Relaxed surfaces of HV2 (P42/mnm)

Miller indices refer to the conventional cell with roughly a = 4.4 Å, c = 3.0 Å. A slab's termination, or an adsorbate's site, needn't be the most stable one. Unless it was free, the lattice is the bulk crystal's, which may come from another functional.

A (111) slab (20 H and 40 V atoms), relaxed in r2SCAN with the first 14 atoms held:
60
Lattice="5.3181 0 0 2.1849 10.1642 0 0 0 25.2134" pbc="T T F"
H 2.185 2.313 11.541
H 5.936 7.395 11.541
V 4.922 4.218 12.52
V 3.355 9.3 12.52
H 4.844 0.35 12.607
V 0.54 1.724 12.607
V 2.263 4.058 12.607
H 3.277 5.432 12.607
V 4.292 6.806 12.607
V 6.014 9.14 12.607
V 3.199 1.564 12.694
V 1.633 6.646 12.694
H 5.936 3.469 13.672
H 4.37 8.551 13.672
H 5.203 0.071 7.306
H 1.536 2.75 7.374
H 2.835 5.781 7.436
H 5.492 7.736 7.375
V 5.602 1.719 8.337
V 5.958 9.276 8.331
V 2.799 1.834 8.412
V 2.122 4.293 8.378
V 1.471 6.784 8.409
V 4.112 6.849 8.378
V 3.281 9.387 8.43
V 4.765 4.269 8.475
H 4.143 0.792 8.867
V 5.004 8.088 10.333
V 2.086 0.505 10.402
V 3.887 2.918 10.411
V 1.19 3.031 10.367
V 5.89 5.574 10.402
V 2.336 7.984 10.392
V 4.727 0.425 10.5
V 3.141 5.537 10.473
H 4.586 4.471 10.767
H 3.604 9.111 10.776
H 2.951 1.753 14.437
H 1.969 6.394 14.446
V 4.961 0.275 14.713
V 3.414 5.327 14.74
V 2.284 0.195 14.811
V 4.218 2.88 14.821
V 5.983 5.29 14.812
V 5.364 7.834 14.847
V 2.668 7.947 14.802
V 1.551 2.776 14.881
H 2.412 10.072 16.346
V 1.79 6.595 16.738
V 3.273 1.477 16.783
V 2.442 4.015 16.835
V 5.084 4.08 16.804
V 4.433 6.571 16.835
V 3.756 9.031 16.801
V 0.596 1.588 16.882
V 6.271 9.146 16.876
H 1.063 3.128 17.838
H 3.72 5.084 17.777
H 5.019 8.114 17.839
H 4.485 0.629 17.907

A (111) slab (10 H and 20 V atoms), relaxed in r2SCAN with the first 12 atoms held:
30
Lattice="5.3181 0 0 1.5666 5.0821 0 0 0 24.2351" pbc="T T F"
V 2.737 2.02 10.389
H 1.092 0.806 10.476
V 5.396 2.181 10.476
V 3.674 4.514 10.476
V 6.333 4.675 10.563
H 3.751 2.769 11.541
V 1.17 0.864 12.52
V 3.829 1.024 12.607
V 2.107 3.358 12.607
H 6.411 4.732 12.607
V 4.766 3.518 12.694
H 2.185 1.613 13.672
H 2.448 1.807 7.445
H 6.75 4.983 7.357
V 3.738 0.797 8.367
V 1.863 3.337 8.367
V 1.081 0.798 8.454
V 4.371 3.226 8.484
H 5.748 4.243 8.956
H 4.57 3.374 14.458
V 6.539 4.827 14.745
V 5.816 2.216 14.817
V 3.831 4.906 14.817
V 3.15 2.325 14.859
V 4.918 3.63 16.738
V 1.406 1.038 16.794
V 4.056 1.069 16.824
V 2.216 3.561 16.824
H 0.038 0.028 17.758
H 2.715 2.004 17.81

A (310) slab (16 H and 32 V atoms), relaxed in r2SCAN with the first 18 atoms held:
48
Lattice="2.8864 0 0 0 14.1247 0 0 0 26.5083" pbc="T T F"
V 1.443 8.359 11.402
V 1.443 1.528 11.517
V 0 13.476 12.051
H 0 2.825 12.166
H 1.443 9.887 12.166
V 0 6.298 12.281
V 1.443 4.122 12.814
V 1.443 11.415 12.93
V 0 9.239 13.463
H 1.443 5.65 13.578
H 0 12.712 13.578
V 0 2.061 13.694
V 1.443 14.009 14.227
V 1.443 7.178 14.342
V 0 5.001 14.875
H 1.443 1.412 14.991
H 0 8.475 14.991
V 0 11.948 15.106
H 1.443 4.352 7.391
H 0 10.307 7.559
V 1.443 0.1 7.74
H 0 1.728 7.859
V 0 12.089 8.205
V 0 5.223 8.254
V 1.443 3.016 8.683
V 1.443 9.967 8.724
V 0 7.844 9.217
V 0 0.773 9.461
V 1.443 5.689 10.142
V 1.443 12.597 10.061
V 0 3.614 10.625
V 0 10.539 10.785
H 0 7.31 10.858
H 1.443 14.013 11.042
V 1.443 9.881 15.618
V 1.443 2.948 15.668
V 0 0.648 16.278
V 0 7.72 16.547
H 0 4.755 16.666
V 1.443 5.687 16.95
V 1.443 12.524 17.055
V 0 10.543 17.532
V 0 3.349 17.693
H 1.443 7.334 17.698
H 0 13.919 17.922
V 1.443 1.306 18.045
H 1.443 11.306 18.478
H 1.443 2.997 18.826

A (210) slab (24 H and 48 V atoms), relaxed in r2SCAN with the first 26 atoms held:
72
Lattice="2.8864 0 0 0 19.9753 0 0 0 26.5452" pbc="T T F"
H 1.443 0.999 11.275
H 1.443 10.986 11.275
V 1.443 2.619 11.815
V 1.443 12.607 11.815
V 0 7.45 11.897
V 0 17.438 11.897
H 0 3.995 12.274
H 0 13.983 12.274
V 0 0.54 12.651
V 1.443 5.371 12.732
V 0 10.528 12.651
V 1.443 15.358 12.732
H 1.443 6.991 13.273
H 1.443 16.979 13.273
V 1.443 8.612 13.813
V 1.443 18.6 13.813
V 0 3.455 13.894
V 0 13.443 13.894
H 0 0 14.271
H 0 9.988 14.271
V 0 6.533 14.648
V 0 16.52 14.648
V 1.443 1.376 14.73
V 1.443 11.363 14.73
H 1.443 2.996 15.27
H 1.443 12.984 15.27
H 1.443 14.578 7.157
H 1.443 4.857 7.358
H 1.443 18.944 7.613
V 0 15.432 8.009
V 0 5.861 8.068
V 1.443 10.649 8.112
H 0 12.191 8.117
V 1.443 0.708 8.221
H 0 2.262 8.161
V 0 8.629 8.67
V 1.443 3.702 8.808
V 1.443 13.64 8.777
V 0 18.658 8.777
V 0 11.503 9.843
V 1.443 16.458 9.807
V 0 1.578 9.894
V 1.443 6.566 9.869
H 0 17.546 10.145
H 0 8.247 10.35
V 0 4.566 10.635
V 0 14.518 10.648
V 1.443 9.374 10.749
V 1.443 19.341 10.782
V 1.443 4.63 15.763
V 1.443 14.597 15.796
V 0 9.453 15.897
V 0 19.404 15.911
H 0 15.723 16.196
H 0 6.425 16.4
V 0 2.417 16.651
V 1.443 7.513 16.738
V 0 12.467 16.702
V 1.443 17.404 16.676
V 1.443 0.293 17.737
V 0 5.312 17.768
V 1.443 10.33 17.768
V 0 15.341 17.875
V 1.443 3.287 18.325
H 0 1.733 18.384
H 0 11.779 18.428
V 1.443 13.322 18.433
V 0 8.539 18.536
V 0 18.11 18.477
H 1.443 5.027 18.932
H 1.443 19.114 19.187
H 1.443 9.392 19.388

A (101) slab (20 H and 40 V atoms), relaxed in r2SCAN with the first 24 atoms held:
60
Lattice="4.4666 0 0 0 10.6362 0 0 0 26.6814" pbc="T T F"
V 3.259 0.396 11.473
V 3.441 3.055 11.473
V 3.259 5.714 11.473
V 3.441 8.373 11.473
H 2.233 2.041 12.129
H 0 4.7 12.129
H 2.233 7.359 12.129
H 0 10.018 12.129
V 1.025 1.026 12.784
V 1.208 3.685 12.784
V 1.025 6.344 12.784
V 1.208 9.003 12.784
V 3.259 1.963 13.897
V 3.441 4.622 13.897
V 3.259 7.281 13.897
V 3.441 9.94 13.897
H 0 0.948 14.553
H 2.233 3.607 14.553
H 0 6.266 14.553
H 2.233 8.925 14.553
V 1.025 2.593 15.208
V 1.208 5.252 15.208
V 1.025 7.911 15.208
V 1.208 10.57 15.208
H 4.421 1.469 7.533
H 4.452 6.695 7.546
H 2.244 9.401 7.52
H 2.327 4.096 7.569
V 1.053 0.114 8.108
V 1.141 2.798 8.142
V 1.169 5.42 8.122
V 1.128 8.074 8.089
V 3.394 1.385 9.108
V 3.401 3.914 9.106
V 3.275 6.467 9.087
V 3.356 9.256 9.082
H 2.329 0.027 9.301
H 4.337 7.864 9.274
V 1.116 2.125 10.313
V 1.131 4.75 10.311
V 1.174 7.39 10.338
V 1.056 10.071 10.339
V 3.407 0.917 16.343
V 3.289 8.872 16.342
V 3.364 3.558 16.371
V 3.349 6.182 16.369
H 2.103 0.443 17.407
H 0.095 8.28 17.38
V 1.041 1.84 17.595
V 1.168 4.393 17.575
V 1.16 6.922 17.573
V 1.123 9.687 17.599
V 3.375 5.509 18.539
V 3.361 0.234 18.592
V 3.402 2.887 18.56
V 3.286 8.193 18.574
H 2.218 1.612 19.135
H 0.093 4.212 19.113
H 2.187 6.838 19.148
H 0.011 9.543 19.161

A (100) slab (8 H and 16 V atoms), relaxed in r2SCAN with the first 12 atoms held:
24
Lattice="2.8864 0 0 0 4.4666 0 0 0 31.401" pbc="T T F"
H 0 0 11.747
V 1.443 1.025 12.772
V 0 3.259 12.955
H 1.443 2.233 13.98
V 0 1.208 15.005
V 1.443 3.441 15.188
H 0 0 16.213
V 1.443 1.025 17.239
V 0 3.259 17.421
H 1.443 2.233 18.447
V 0 1.208 19.472
V 1.443 3.441 19.654
H 0 0.572 7.435
V 1.443 1.157 8.488
V 0 3.56 8.53
H 1.443 2.787 9.032
V 0 1.261 10.584
V 1.443 3.442 10.691
H 0 4.247 20.405
V 1.443 1.12 21.704
V 0 3.348 21.856
H 1.443 1.838 23.316
V 0 1.044 23.92
V 1.443 3.512 23.873
